Relaxed surfaces of CaCo2O4 (I41/a)

Miller indices refer to the conventional cell with roughly a = 5.8 Å, c = 9.6 Å. A slab's termination, or an adsorbate's site, needn't be the most stable one. Unless it was free, the lattice is the bulk crystal's, which may come from another functional.

A (103) slab (12 Ca, 24 Co and 48 O atoms, net moment 2 μB), relaxed in r2SCAN+U with the first 34 atoms held:
84
Lattice="10.1907 0 0 3.1835 10.9376 0 0 0 23.3487" pbc="T T F"
O 6.626 0.346 10.257
O 4.205 2.433 10.315
Co 11.307 4.124 10.286
O 8.218 5.815 10.257
O 5.796 7.902 10.315
Co 12.898 9.593 10.286
O 1.555 2.368 10.56
O 3.147 7.837 10.56
O 8.719 3.249 10.754
O 10.31 8.718 10.754
Ca 6.371 2.595 11.327
Ca 7.963 8.063 11.327
O 5.64 4.982 11.509
O 7.232 10.45 11.509
Co 3.028 2.085 11.674
Co 3.824 4.819 11.674
Co 8.919 4.819 11.674
Co 4.62 7.554 11.674
Co 5.415 10.288 11.674
Co 10.511 10.288 11.674
O 2.007 4.657 11.84
O 3.599 10.126 11.84
Ca 9.875 1.575 12.021
Ca 11.467 7.044 12.021
O 7.528 0.921 12.595
O 9.12 6.389 12.595
O 4.501 1.802 12.789
O 6.092 7.271 12.789
O 1.851 1.736 13.033
O 3.443 7.205 13.033
Co 4.94 0.045 13.062
O 9.62 3.823 13.092
Co 6.531 5.514 13.062
O 11.212 9.292 13.092
O 4.564 2.059 7.591
O 6.47 0.236 7.662
Co 6.397 2.033 7.726
O 8.269 5.207 7.846
O 10.396 7.253 7.834
O 8.257 1.959 7.927
O 4.731 7.503 7.917
Ca 2.532 6.85 8.555
Ca 0.806 1.43 8.687
O 10.477 3.611 8.72
O 11.803 9.301 8.704
Co 7.892 0.287 8.806
Co 4.326 3.446 8.758
O 6.341 3.53 8.845
Co 8.491 3.655 8.843
Co 9.468 6.052 8.906
Co 10.078 8.649 8.912
Co 5.204 8.821 8.867
O 8.385 8.764 9.018
Ca 6.153 5.854 9.078
Ca 4.549 0.144 9.223
O 3.811 5.055 9.263
O 5.378 10.532 9.257
O 9.393 0.426 9.918
O 10.992 5.918 9.964
O 6.854 3.743 13.425
O 8.444 9.189 13.355
Ca 1.512 4.043 14.126
O 3.873 4.568 14.105
O 5.423 10.058 14.084
O 11.07 6.32 14.298
Ca 3.086 9.25 14.268
Co 9.372 6.437 14.404
Co 7.784 0.523 14.492
O 9.902 0.653 14.495
Co 8.349 3.899 14.544
Co 4.03 6.283 14.484
Co 9.958 9.103 14.471
O 5.783 0.513 14.639
Co 1.725 0.73 14.591
O 7.613 5.804 14.641
Ca 5.267 2.726 14.659
Ca 6.679 8.245 14.773
O 7.985 2.214 15.413
O 4.496 7.608 15.433
O 8.997 7.846 15.422
O 11.201 9.902 15.5
Co 9.846 2.153 15.617
O 9.772 3.95 15.69
O 1.487 2.116 15.76

A (103) slab (12 Ca, 24 Co and 48 O atoms, net moment 4 μB), relaxed in r2SCAN+U with the first 34 atoms held:
84
Lattice="10.1907 0 0 3.1835 10.9376 0 0 0 23.3487" pbc="T T F"
O 6.626 0.346 10.257
O 4.205 2.433 10.315
Co 11.307 4.124 10.286
O 8.218 5.815 10.257
O 5.796 7.902 10.315
Co 12.898 9.593 10.286
O 1.555 2.368 10.56
O 3.147 7.837 10.56
O 8.719 3.249 10.754
O 10.31 8.718 10.754
Ca 6.371 2.595 11.327
Ca 7.963 8.063 11.327
O 5.64 4.982 11.509
O 7.232 10.45 11.509
Co 3.028 2.085 11.674
Co 3.824 4.819 11.674
Co 8.919 4.819 11.674
Co 4.62 7.554 11.674
Co 5.415 10.288 11.674
Co 10.511 10.288 11.674
O 2.007 4.657 11.84
O 3.599 10.126 11.84
Ca 9.875 1.575 12.021
Ca 11.467 7.044 12.021
O 7.528 0.921 12.595
O 9.12 6.389 12.595
O 4.501 1.802 12.789
O 6.092 7.271 12.789
O 1.851 1.736 13.033
O 3.443 7.205 13.033
Co 4.94 0.045 13.062
O 9.62 3.823 13.092
Co 6.531 5.514 13.062
O 11.212 9.292 13.092
O 4.566 2.049 7.591
O 6.476 0.236 7.659
Co 6.4 2.031 7.731
O 8.275 5.207 7.844
O 10.398 7.255 7.833
O 8.257 1.96 7.928
O 4.729 7.507 7.912
Ca 2.535 6.848 8.55
Ca 0.812 1.436 8.684
O 10.475 3.613 8.721
O 11.804 9.304 8.705
Co 7.897 0.289 8.806
Co 4.333 3.442 8.756
O 6.346 3.532 8.845
Co 8.493 3.658 8.849
Co 9.467 6.058 8.912
Co 10.079 8.652 8.909
Co 5.209 8.823 8.862
O 8.384 8.768 9.017
Ca 6.151 5.86 9.075
Ca 4.552 0.139 9.223
O 5.387 10.531 9.247
O 3.809 5.052 9.253
O 9.402 0.428 9.913
O 10.996 5.918 9.964
O 6.846 3.743 13.435
O 8.434 9.188 13.385
Ca 1.504 4.029 14.125
O 3.853 4.575 14.099
O 5.428 10.052 14.093
O 11.045 6.339 14.33
Ca 3.087 9.249 14.273
Co 9.351 6.456 14.439
Co 9.962 9.05 14.437
Co 7.753 0.512 14.501
O 9.902 0.637 14.506
Co 8.352 3.881 14.542
Co 4.029 6.284 14.486
O 5.771 0.556 14.628
Co 1.725 0.726 14.593
O 7.626 5.805 14.644
Ca 5.246 2.733 14.665
Ca 6.705 8.258 14.798
O 7.992 2.21 15.42
O 4.509 7.601 15.436
O 9.035 7.85 15.517
O 11.155 9.9 15.504
Co 9.848 2.139 15.619
O 9.773 3.933 15.689
O 1.492 2.12 15.756

A (103) slab (12 Ca, 24 Co and 48 O atoms), relaxed in r2SCAN+U with the first 34 atoms held:
84
Lattice="10.1907 0 0 3.1835 10.9376 0 0 0 23.3487" pbc="T T F"
O 6.626 0.346 9.006
Co 11.307 4.124 9.035
O 8.218 5.815 9.006
Co 12.898 9.593 9.035
O 4.205 2.433 9.065
O 5.796 7.902 9.065
O 1.555 2.368 9.309
O 3.147 7.837 9.309
O 8.719 3.249 9.503
O 10.31 8.718 9.503
Ca 6.371 2.595 10.077
Ca 7.963 8.063 10.077
O 5.64 4.982 10.258
O 7.232 10.45 10.258
Co 3.028 2.085 10.424
Co 3.824 4.819 10.424
Co 8.919 4.819 10.424
Co 4.62 7.554 10.424
Co 5.415 10.288 10.424
Co 10.511 10.288 10.424
O 2.007 4.657 10.589
O 3.599 10.126 10.589
Ca 9.875 1.575 10.771
Ca 11.467 7.044 10.771
O 7.528 0.921 11.344
O 9.12 6.389 11.344
O 4.501 1.802 11.538
O 6.092 7.271 11.538
Co 4.94 0.045 11.812
O 1.851 1.736 11.783
O 9.62 3.823 11.841
Co 6.531 5.514 11.812
O 3.443 7.205 11.783
O 11.212 9.292 11.841
O 4.569 2.086 6.338
O 6.468 0.257 6.416
Co 6.402 2.053 6.486
O 8.266 5.224 6.595
O 10.391 7.262 6.582
O 4.626 7.497 6.587
O 8.264 1.972 6.687
Ca 2.499 6.813 7.294
Ca 0.795 1.448 7.411
Co 4.329 3.459 7.517
O 10.478 3.632 7.468
O 11.796 9.317 7.488
Co 7.89 0.3 7.56
O 6.341 3.551 7.603
Co 8.494 3.674 7.595
Co 5.067 8.836 7.567
Co 9.456 6.07 7.666
Co 10.075 8.65 7.669
Ca 6.136 5.884 7.839
O 8.386 8.781 7.762
O 5.386 10.568 7.816
Ca 4.534 0.153 7.959
O 3.805 5.061 8.058
O 9.408 0.416 8.671
O 10.981 5.919 8.722
O 8.445 9.187 12.126
O 6.84 3.754 12.175
O 5.43 10.045 12.792
Ca 1.52 4.02 12.89
O 3.852 4.538 13.035
Ca 3.102 9.222 13.008
O 11.046 6.332 13.085
O 9.9 0.621 13.241
Co 9.356 6.463 13.177
Co 9.971 9.043 13.184
Co 7.756 0.497 13.25
Co 1.723 0.71 13.33
Co 8.358 3.872 13.286
Co 4.172 6.27 13.28
O 5.77 0.536 13.379
Ca 5.264 2.721 13.438
O 7.635 5.793 13.36
Ca 6.738 8.291 13.554
O 7.98 2.201 14.161
O 4.61 7.609 14.26
O 9.038 7.847 14.266
O 11.166 9.883 14.251
Co 9.842 2.118 14.363
O 9.777 3.914 14.432
O 1.483 2.082 14.51

A (103) slab with H added as an adsorbate (12 Ca, 24 Co, 1 H and 48 O atoms, net moment 3 μB), relaxed in r2SCAN+U with the first 23 atoms held:
85
Lattice="10.1907 0 0 3.1835 10.9376 0 0 0 23.3487" pbc="T T F"
O 4.569 2.086 6.338
O 6.468 0.257 6.416
Co 6.402 2.053 6.486
O 8.266 5.224 6.596
O 10.391 7.262 6.582
O 4.626 7.497 6.587
O 8.264 1.972 6.687
Ca 2.499 6.813 7.294
Ca 0.795 1.448 7.411
Co 4.329 3.459 7.517
O 10.478 3.632 7.468
O 11.796 9.317 7.488
Co 7.89 0.3 7.56
O 6.341 3.551 7.604
Co 8.494 3.674 7.595
Co 5.067 8.836 7.567
Co 9.456 6.07 7.666
Co 10.075 8.65 7.669
Ca 6.136 5.884 7.839
O 8.386 8.781 7.762
O 5.386 10.568 7.816
Ca 4.534 0.153 7.959
O 3.805 5.061 8.058
O 9.39 0.493 8.658
O 11.032 5.866 8.739
Co 1.202 4.054 8.973
O 8.239 5.988 9.016
O 6.673 0.394 9.067
O 4.226 2.323 9.076
O 5.903 7.955 9.062
Co 12.902 9.696 9.058
O 1.534 2.279 9.244
O 3.257 7.968 9.153
O 8.54 3.384 9.529
O 10.224 8.761 9.533
Ca 6.336 2.548 10.138
Co 3.827 5 10.115
Ca 7.955 8.138 10.143
O 5.697 4.842 10.2
Co 4.699 7.497 10.296
O 7.046 10.462 10.33
Co 2.992 2.091 10.404
Co 8.915 4.985 10.399
O 2.134 4.307 10.536
Co 10.477 10.319 10.454
Ca 9.77 1.668 10.67
Ca 11.466 7.064 10.729
O 3.371 10.16 10.688
Co 5.229 10.318 10.726
O 3.486 6.646 11.321
O 9.308 6.55 11.273
O 7.684 0.903 11.432
O 6.105 7.126 11.449
O 4.407 1.76 11.614
O 1.693 1.636 11.659
Co 6.446 5.372 11.756
O 10.951 9.22 11.834
O 9.51 4.18 11.942
Co 7.85 10.903 11.901
O 6.62 3.64 12.338
O 8.039 9.116 12.353
Ca 1.55 3.856 12.755
O 5.235 10.028 12.847
O 11.507 6.102 12.892
Co 9.598 5.923 12.958
Ca 2.818 9.277 12.989
O 7.665 5.746 13.2
Co 3.31 6.14 13.24
Co 7.782 0.538 13.285
Co 1.593 0.743 13.322
Co 9.588 9.333 13.304
O 5.732 0.284 13.398
O 9.813 0.683 13.411
O 3.689 4.397 13.401
Ca 5.052 2.64 13.548
Co 8.047 3.904 13.477
Ca 6.272 8.033 13.465
O 4.058 7.583 13.925
O 9.551 7.54 14.022
O 7.911 2.213 14.277
O 11.044 9.92 14.278
Co 9.769 2.255 14.401
O 1.413 2.169 14.462
O 9.586 4.075 14.483
H 10.337 7.47 14.58

A (103) slab with H added as an adsorbate (12 Ca, 24 Co, 1 H and 48 O atoms, net moment 1 μB), relaxed in r2SCAN+U with the first 23 atoms held:
85
Lattice="10.1907 0 0 3.1835 10.9376 0 0 0 23.3487" pbc="T T F"
O 4.569 2.086 6.338
O 6.468 0.257 6.416
Co 6.402 2.053 6.486
O 8.266 5.224 6.596
O 10.391 7.262 6.582
O 4.626 7.497 6.587
O 8.264 1.972 6.687
Ca 2.499 6.813 7.294
Ca 0.795 1.448 7.411
Co 4.329 3.459 7.517
O 10.478 3.632 7.468
O 11.796 9.317 7.488
Co 7.89 0.3 7.56
O 6.341 3.551 7.604
Co 8.494 3.674 7.595
Co 5.067 8.836 7.567
Co 9.456 6.07 7.666
Co 10.075 8.65 7.669
Ca 6.136 5.884 7.839
O 8.386 8.781 7.762
O 5.386 10.568 7.816
Ca 4.534 0.153 7.959
O 3.805 5.061 8.058
O 9.404 0.465 8.676
O 11.039 5.875 8.726
Co 1.194 4.072 8.977
O 8.263 5.925 9.032
O 5.884 7.903 9.048
O 6.673 0.381 9.07
O 4.219 2.351 9.08
Co 12.917 9.667 9.076
O 3.227 7.931 9.165
O 1.529 2.301 9.263
O 8.497 3.319 9.462
O 10.228 8.75 9.545
Ca 6.322 2.59 10.103
Co 3.798 5.046 10.104
Ca 7.941 8.115 10.12
O 5.675 4.943 10.18
Co 4.685 7.549 10.336
O 6.995 10.528 10.312
Co 2.993 2.124 10.409
Co 8.9 4.857 10.409
Co 10.462 10.31 10.468
O 2.095 4.366 10.573
Ca 9.749 1.666 10.667
Ca 11.441 7.074 10.707
O 3.435 10.011 10.731
Co 5.236 10.555 11.069
O 9.333 6.415 11.295
O 7.667 0.912 11.42
O 3.472 6.624 11.381
O 6.1 7.225 11.493
O 4.405 1.836 11.622
O 1.702 1.616 11.693
Co 6.424 5.456 11.745
Co 4.697 0.025 11.842
O 9.416 3.773 11.791
O 10.931 9.231 11.891
O 6.615 3.713 12.24
O 8.112 9.202 12.22
Ca 1.333 3.917 12.714
Ca 2.832 9.362 13.038
O 11.459 6.229 13.08
O 5.261 10.102 13.087
O 7.554 5.782 13.246
Co 9.512 6.466 13.185
Co 7.797 0.595 13.264
Co 8.148 3.962 13.289
Co 3.127 6.322 13.304
O 5.722 0.346 13.371
O 9.818 0.733 13.427
Co 9.602 9.396 13.369
Co 1.597 0.834 13.459
Ca 5.238 2.601 13.533
Ca 6.493 8.075 13.527
O 3.545 4.398 13.748
O 4.112 7.589 13.955
O 7.861 2.305 14.225
O 9.026 7.853 14.216
O 11.046 10.028 14.313
Co 9.721 2.316 14.427
O 9.637 4.112 14.38
O 1.381 2.293 14.523
H 3.188 4.274 14.639

A (103) slab with H added as an adsorbate (12 Ca, 24 Co, 1 H and 48 O atoms, net moment 1 μB), relaxed in r2SCAN+U with the first 23 atoms held:
85
Lattice="10.1907 0 0 3.1835 10.9376 0 0 0 23.3487" pbc="T T F"
O 4.569 2.086 6.338
O 6.468 0.257 6.416
Co 6.402 2.053 6.486
O 8.266 5.224 6.596
O 10.391 7.262 6.582
O 4.626 7.497 6.587
O 8.264 1.972 6.687
Ca 2.499 6.813 7.294
Ca 0.795 1.448 7.411
Co 4.329 3.459 7.517
O 10.478 3.632 7.468
O 11.796 9.317 7.488
Co 7.89 0.3 7.56
O 6.341 3.551 7.604
Co 8.494 3.674 7.595
Co 5.067 8.836 7.567
Co 9.456 6.07 7.666
Co 10.075 8.65 7.669
Ca 6.136 5.884 7.839
O 8.386 8.781 7.762
O 5.386 10.568 7.816
Ca 4.534 0.153 7.959
O 3.805 5.061 8.058
O 9.403 0.467 8.669
O 11.042 5.878 8.724
Co 1.196 4.076 8.97
O 5.896 7.909 9.041
O 6.678 0.37 9.079
O 4.221 2.342 9.079
O 8.279 5.928 9.051
Co 12.914 9.673 9.079
O 3.234 7.943 9.163
O 1.533 2.303 9.26
O 8.49 3.311 9.45
O 10.229 8.739 9.55
Ca 6.32 2.583 10.088
O 5.679 4.96 10.144
Co 3.801 5.056 10.093
Ca 7.951 8.102 10.137
Co 4.69 7.561 10.325
O 6.988 10.509 10.339
Co 2.996 2.115 10.408
Co 8.9 4.833 10.416
Co 10.466 10.297 10.48
O 2.099 4.377 10.556
Ca 9.753 1.645 10.659
Ca 11.434 7.066 10.74
O 3.426 10.041 10.739
Co 5.234 10.554 11.101
O 7.67 0.905 11.435
O 9.349 6.344 11.366
O 3.494 6.62 11.368
O 6.099 7.244 11.483
O 4.402 1.824 11.625
O 1.703 1.626 11.692
Co 6.383 5.467 11.725
O 9.4 3.709 11.772
Co 4.701 0.016 11.86
O 10.934 9.207 11.894
O 6.572 3.711 12.192
O 8.124 9.195 12.25
Ca 1.351 3.96 12.672
O 11.522 6.245 13.08
Ca 2.83 9.389 13.055
O 5.25 10.149 13.12
Co 8.098 3.997 13.202
Co 7.792 0.645 13.283
O 7.457 5.78 13.267
Co 3.156 6.34 13.304
Co 9.495 6.369 13.288
O 5.735 0.351 13.385
Co 9.626 9.397 13.381
O 9.806 0.817 13.457
Co 1.585 0.887 13.468
Ca 5.234 2.611 13.535
Ca 6.478 8.07 13.532
O 3.571 4.393 13.734
O 4.13 7.628 13.943
O 7.858 2.379 14.221
O 9.076 7.817 14.227
O 9.619 4.265 14.271
O 11.066 10.059 14.309
Co 9.717 2.44 14.383
O 1.366 2.382 14.497
H 3.177 4.26 14.608

A (103) slab with H added as an adsorbate (12 Ca, 24 Co, 1 H and 48 O atoms, net moment 3 μB), relaxed in r2SCAN+U with the first 23 atoms held:
85
Lattice="10.1907 0 0 3.1835 10.9376 0 0 0 23.3487" pbc="T T F"
O 4.569 2.086 6.338
O 6.468 0.257 6.416
Co 6.402 2.053 6.486
O 8.266 5.224 6.596
O 10.391 7.262 6.582
O 4.626 7.497 6.587
O 8.264 1.972 6.687
Ca 2.499 6.813 7.294
Ca 0.795 1.448 7.411
Co 4.329 3.459 7.517
O 10.478 3.632 7.468
O 11.796 9.317 7.488
Co 7.89 0.3 7.56
O 6.341 3.551 7.604
Co 8.494 3.674 7.595
Co 5.067 8.836 7.567
Co 9.456 6.07 7.666
Co 10.075 8.65 7.669
Ca 6.136 5.884 7.839
O 8.386 8.781 7.762
O 5.386 10.568 7.816
Ca 4.534 0.153 7.959
O 3.805 5.061 8.058
O 9.404 0.462 8.676
O 11.039 5.879 8.723
Co 1.192 4.078 8.984
O 8.255 5.906 9.023
O 5.896 7.9 9.042
O 6.668 0.382 9.061
O 4.22 2.352 9.079
O 3.253 7.932 9.148
Co 12.922 9.665 9.071
O 1.532 2.308 9.271
O 8.5 3.308 9.462
O 10.228 8.749 9.54
Ca 6.323 2.584 10.106
Co 3.782 5.065 10.108
Ca 7.946 8.11 10.109
O 5.649 4.947 10.202
Co 4.703 7.562 10.332
O 7.002 10.528 10.298
Co 3 2.114 10.411
Co 8.89 4.849 10.411
Co 10.462 10.313 10.454
O 2.088 4.399 10.59
Ca 9.754 1.656 10.676
Ca 11.4 7.064 10.717
O 3.453 10.008 10.715
Co 5.253 10.548 11.075
O 9.291 6.422 11.276
O 7.664 0.911 11.405
O 3.427 6.764 11.415
O 6.107 7.214 11.493
O 4.416 1.823 11.615
O 1.715 1.605 11.698
Co 4.708 0.012 11.828
O 9.414 3.775 11.802
Co 6.428 5.445 11.76
O 10.937 9.245 11.879
O 6.616 3.703 12.246
O 8.125 9.189 12.191
Ca 1.314 3.892 12.751
Ca 2.851 9.295 12.992
O 11.415 6.198 13.062
O 5.278 10.067 13.084
Co 7.803 0.536 13.239
Co 3.178 6.236 13.205
Co 9.527 6.458 13.166
Co 8.149 3.921 13.314
O 7.572 5.753 13.254
O 5.724 0.318 13.358
O 9.825 0.678 13.387
Co 9.604 9.363 13.358
Co 1.599 0.795 13.456
Ca 5.252 2.565 13.539
Ca 6.55 8.058 13.525
O 3.551 4.336 13.759
O 4.163 7.512 13.91
O 7.85 2.243 14.205
O 8.995 7.842 14.204
O 11.053 9.98 14.305
Co 9.708 2.24 14.426
O 9.621 4.029 14.428
O 1.368 2.231 14.538
H 3.187 4.248 14.65

A (103) slab with H added as an adsorbate (12 Ca, 24 Co, 1 H and 48 O atoms, net moment 3 μB), relaxed in r2SCAN+U with the first 23 atoms held:
85
Lattice="10.1907 0 0 3.1835 10.9376 0 0 0 23.3487" pbc="T T F"
O 4.569 2.086 6.338
O 6.468 0.257 6.416
Co 6.402 2.053 6.486
O 8.266 5.224 6.596
O 10.391 7.262 6.582
O 4.626 7.497 6.587
O 8.264 1.972 6.687
Ca 2.499 6.813 7.294
Ca 0.795 1.448 7.411
Co 4.329 3.459 7.517
O 10.478 3.632 7.468
O 11.796 9.317 7.488
Co 7.89 0.3 7.56
O 6.341 3.551 7.604
Co 8.494 3.674 7.595
Co 5.067 8.836 7.567
Co 9.456 6.07 7.666
Co 10.075 8.65 7.669
Ca 6.136 5.884 7.839
O 8.386 8.781 7.762
O 5.386 10.568 7.816
Ca 4.534 0.153 7.959
O 3.805 5.061 8.058
O 9.398 0.475 8.688
O 11.051 5.869 8.72
O 4.212 2.331 9.037
Co 1.197 4.063 8.956
O 5.977 7.945 9.013
O 6.679 0.323 9.075
O 8.304 5.932 9.087
O 3.352 7.989 9.057
Co 12.939 9.687 9.062
O 1.494 2.293 9.314
O 8.523 3.303 9.436
O 10.22 8.695 9.543
Ca 6.348 2.513 10.003
O 5.564 5.077 10.039
Co 3.779 5.155 10.021
Ca 7.976 8.1 10.174
Co 4.757 7.656 10.287
O 6.956 10.647 10.341
Co 3.019 2.08 10.407
Co 8.936 4.811 10.445
O 2.195 4.42 10.469
Co 10.457 10.245 10.493
Ca 9.791 1.626 10.732
Ca 11.385 7.043 10.751
O 3.438 9.953 10.752
O 3.52 6.578 11.198
Co 5.221 10.551 11.174
O 7.69 0.839 11.446
O 9.308 6.288 11.503
O 6.091 7.298 11.491
O 4.482 1.924 11.575
Co 6.261 5.488 11.681
O 1.796 1.566 11.766
O 9.531 3.683 11.761
Co 4.68 0.137 11.864
O 6.764 3.754 11.871
O 10.837 9.105 11.88
O 8.052 9.3 12.258
Ca 1.598 3.949 12.72
Co 8.177 4.22 13.041
O 11.707 6.32 13.032
Ca 12.746 9.465 13.042
Co 3.493 6.285 13.213
O 5.244 10.039 13.174
Co 7.71 0.789 13.335
O 3.784 4.544 13.338
O 5.683 0.459 13.395
O 6.945 5.636 13.36
Co 9.934 6.385 13.421
Co 9.487 9.514 13.414
O 9.707 0.938 13.546
Ca 5.368 2.924 13.456
H 4.777 9.19 13.469
Co 1.541 0.905 13.631
Ca 6.745 7.893 13.562
O 4.118 7.848 13.78
O 7.777 2.575 14.13
O 9.065 7.782 14.118
O 9.564 4.548 14.187
O 10.946 10.149 14.311
Co 9.639 2.611 14.351
O 1.224 2.545 14.469

A (103) slab with H added as an adsorbate (12 Ca, 24 Co, 1 H and 48 O atoms, net moment 1 μB), relaxed in r2SCAN+U with the first 23 atoms held:
85
Lattice="10.1907 0 0 3.1835 10.9376 0 0 0 23.3487" pbc="T T F"
O 4.569 2.086 6.338
O 6.468 0.257 6.416
Co 6.402 2.053 6.486
O 8.266 5.224 6.596
O 10.391 7.262 6.582
O 4.626 7.497 6.587
O 8.264 1.972 6.687
Ca 2.499 6.813 7.294
Ca 0.795 1.448 7.411
Co 4.329 3.459 7.517
O 10.478 3.632 7.468
O 11.796 9.317 7.488
Co 7.89 0.3 7.56
O 6.341 3.551 7.604
Co 8.494 3.674 7.595
Co 5.067 8.836 7.567
Co 9.456 6.07 7.666
Co 10.075 8.65 7.669
Ca 6.136 5.884 7.839
O 8.386 8.781 7.762
O 5.386 10.568 7.816
Ca 4.534 0.153 7.959
O 3.805 5.061 8.058
O 9.402 0.476 8.656
O 11.019 5.904 8.703
Co 11.366 4.111 8.987
O 8.243 5.9 9.022
O 6.686 0.345 9.062
O 4.233 2.327 9.07
O 5.874 7.969 9.114
Co 12.904 9.681 9.057
O 3.228 7.941 9.177
O 1.558 2.342 9.261
O 8.522 3.303 9.47
O 10.244 8.711 9.536
Ca 6.35 2.53 10.088
Co 3.775 5.002 10.139
Ca 7.989 8.081 10.082
O 5.647 4.871 10.214
O 7.101 10.514 10.238
Co 4.658 7.501 10.341
Co 3.009 2.093 10.409
Co 8.898 4.842 10.411
Co 10.495 10.275 10.453
O 2.009 4.553 10.572
Co 5.319 10.193 10.648
Ca 9.824 1.671 10.701
Ca 11.412 7.008 10.732
O 3.451 10.137 10.653
O 9.256 6.422 11.29
O 7.723 0.857 11.401
O 3.432 6.757 11.447
O 4.445 1.79 11.596
O 6.026 7.107 11.572
O 1.743 1.838 11.719
Co 4.748 -0.001 11.813
O 9.509 3.828 11.804
Co 6.441 5.34 11.77
O 10.98 9.176 11.861
O 8.184 9.162 12.129
O 6.76 3.602 12.181
O 5.339 10.053 12.729
Ca 1.519 3.971 12.864
Ca 2.939 9.218 12.941
Co 7.857 0.485 13.245
Co 4.127 6.131 13.155
O 11.189 6.283 13.227
Co 9.249 6.493 13.165
O 5.767 0.292 13.345
Co 1.665 0.757 13.254
Co 8.282 3.825 13.276
O 7.502 5.676 13.298
Co 9.657 9.311 13.307
O 9.886 0.582 13.353
O 3.825 4.412 13.358
Ca 5.262 2.601 13.511
Ca 6.56 8.2 13.526
O 4.32 7.623 14.018
H 11.48 6.651 14.071
O 7.95 2.178 14.21
O 8.881 7.895 14.239
O 11.105 9.888 14.267
Co 9.82 2.138 14.398
O 9.737 3.93 14.401
O 1.469 2.1 14.48

A (103) slab with H added as an adsorbate (12 Ca, 24 Co, 1 H and 48 O atoms, net moment 3 μB), relaxed in r2SCAN+U with the first 23 atoms held:
85
Lattice="10.1907 0 0 3.1835 10.9376 0 0 0 23.3487" pbc="T T F"
O 4.569 2.086 6.338
O 6.468 0.257 6.416
Co 6.402 2.053 6.486
O 8.266 5.224 6.596
O 10.391 7.262 6.582
O 4.626 7.497 6.587
O 8.264 1.972 6.687
Ca 2.499 6.813 7.294
Ca 0.795 1.448 7.411
Co 4.329 3.459 7.517
O 10.478 3.632 7.468
O 11.796 9.317 7.488
Co 7.89 0.3 7.56
O 6.341 3.551 7.604
Co 8.494 3.674 7.595
Co 5.067 8.836 7.567
Co 9.456 6.07 7.666
Co 10.075 8.65 7.669
Ca 6.136 5.884 7.839
O 8.386 8.781 7.762
O 5.386 10.568 7.816
Ca 4.534 0.153 7.959
O 3.805 5.061 8.058
O 9.402 0.481 8.655
O 11.007 5.902 8.712
Co 11.351 4.107 9.001
O 8.216 5.942 8.997
O 6.683 0.361 9.053
O 4.222 2.322 9.075
O 5.843 7.988 9.133
Co 12.9 9.679 9.06
O 3.197 7.929 9.199
O 1.546 2.336 9.269
O 8.558 3.354 9.525
O 10.244 8.727 9.532
Ca 6.356 2.508 10.1
Co 3.764 4.979 10.131
Ca 7.971 8.129 10.063
O 5.633 4.814 10.199
O 7.127 10.476 10.218
Co 4.633 7.468 10.345
Co 2.995 2.08 10.414
Co 8.862 4.952 10.408
Co 10.52 10.294 10.437
O 1.999 4.546 10.581
Co 5.348 10.124 10.624
O 3.484 10.157 10.628
Ca 9.834 1.652 10.69
Ca 11.401 7.036 10.745
O 9.188 6.539 11.241
O 7.747 0.873 11.385
O 3.419 6.755 11.471
O 6.012 7.042 11.543
O 4.425 1.74 11.602
O 1.727 1.87 11.736
Co 6.416 5.278 11.756
O 11.057 9.24 11.841
Co 7.93 10.884 11.811
O 9.485 4.183 11.964
O 8.157 9.117 12.15
O 6.711 3.542 12.224
O 5.361 10.016 12.702
Ca 1.555 3.962 12.91
Ca 3.005 9.151 12.919
Co 9.314 6.077 13.011
O 11.205 6.266 13.1
Co 7.869 0.343 13.213
Co 1.676 0.714 13.221
Co 4.134 6.091 13.165
O 5.789 0.206 13.327
O 7.488 5.642 13.273
Co 9.617 9.202 13.341
O 9.902 0.515 13.352
Co 8.16 3.756 13.391
O 3.836 4.369 13.375
Ca 5.221 2.51 13.524
Ca 6.688 8.007 13.506
H 11.276 6.847 13.869
O 4.403 7.568 14.027
O 9.087 7.584 14.003
O 7.934 2.062 14.18
O 11.081 9.791 14.287
Co 9.802 2.067 14.38
O 1.444 2.068 14.457
O 9.632 3.858 14.49

A (103) slab with H added as an adsorbate (12 Ca, 24 Co, 1 H and 48 O atoms, net moment 1 μB), relaxed in r2SCAN+U with the first 23 atoms held:
85
Lattice="10.1907 0 0 3.1835 10.9376 0 0 0 23.3487" pbc="T T F"
O 4.569 2.086 6.338
O 6.468 0.257 6.416
Co 6.402 2.053 6.486
O 8.266 5.224 6.596
O 10.391 7.262 6.582
O 4.626 7.497 6.587
O 8.264 1.972 6.687
Ca 2.499 6.813 7.294
Ca 0.795 1.448 7.411
Co 4.329 3.459 7.517
O 10.478 3.632 7.468
O 11.796 9.317 7.488
Co 7.89 0.3 7.56
O 6.341 3.551 7.604
Co 8.494 3.674 7.595
Co 5.067 8.836 7.567
Co 9.456 6.07 7.666
Co 10.075 8.65 7.669
Ca 6.136 5.884 7.839
O 8.386 8.781 7.762
O 5.386 10.568 7.816
Ca 4.534 0.153 7.959
O 3.805 5.061 8.058
O 9.399 0.478 8.653
O 11.035 5.883 8.701
Co 1.199 4.084 8.971
O 8.243 5.913 9.015
O 6.684 0.362 9.076
O 4.239 2.336 9.081
O 5.887 7.967 9.086
Co 12.903 9.682 9.055
O 1.553 2.312 9.246
O 3.239 7.944 9.178
O 8.509 3.319 9.481
O 10.24 8.735 9.533
Ca 6.345 2.539 10.143
Ca 7.977 8.091 10.119
O 5.686 4.848 10.248
Co 3.818 4.992 10.15
Co 4.691 7.486 10.327
O 7.067 10.506 10.293
Co 2.999 2.09 10.401
Co 8.917 4.872 10.399
Co 10.486 10.285 10.463
O 2.067 4.436 10.553
Ca 9.78 1.674 10.691
Ca 11.47 7.021 10.683
O 3.399 10.148 10.669
Co 5.263 10.253 10.682
O 9.323 6.466 11.231
O 7.685 0.867 11.433
O 3.47 6.666 11.381
O 6.116 7.131 11.475
O 4.417 1.793 11.613
O 1.716 1.705 11.678
O 9.485 3.867 11.818
Co 6.482 5.376 11.79
Co 4.682 0.002 11.873
O 10.952 9.154 11.852
O 6.691 3.648 12.331
O 8.088 9.144 12.268
Ca 1.48 3.863 12.793
O 5.283 10.013 12.782
Ca 2.854 9.274 12.96
O 11.43 6.207 13.068
Co 9.62 6.273 13.089
O 7.701 5.767 13.249
Co 9.61 9.403 13.245
Co 7.816 0.565 13.302
Co 1.645 0.726 13.287
Co 3.359 6.156 13.295
O 5.717 0.332 13.401
O 9.863 0.642 13.377
Co 8.236 3.871 13.358
O 3.658 4.414 13.41
Ca 5.094 2.675 13.541
Ca 6.356 8.06 13.476
O 4.108 7.596 13.962
O 7.978 2.226 14.282
O 9.271 7.823 14.31
O 11.077 9.961 14.254
Co 9.836 2.184 14.426
O 9.746 3.987 14.425
O 1.485 2.097 14.484
H 9.898 7.822 15.042
